Relaxed structures: LiCu4PAs2

In LiCu4PAs2, every As atom was replaced by Sb or Bi. Each began in the structure of LiCu4PAs2, and the atoms and the lattice relaxed within its symmetry.

LiCu4PSb2 (P4/mmm), held on the lattice of LiCu4PAs2, relaxed in PBEsol (VASP):
{"group": "P4/mmm", "cell": {"a": 3.78, "c": 10.602}, "sites": [["Cu", "4i", 0, 0.5, 0.1182], ["Li", "1d", 0.5, 0.5, 0.5], ["P", "1a", 0, 0, 0], ["Sb", "2h", 0.5, 0.5, 0.2767]]}
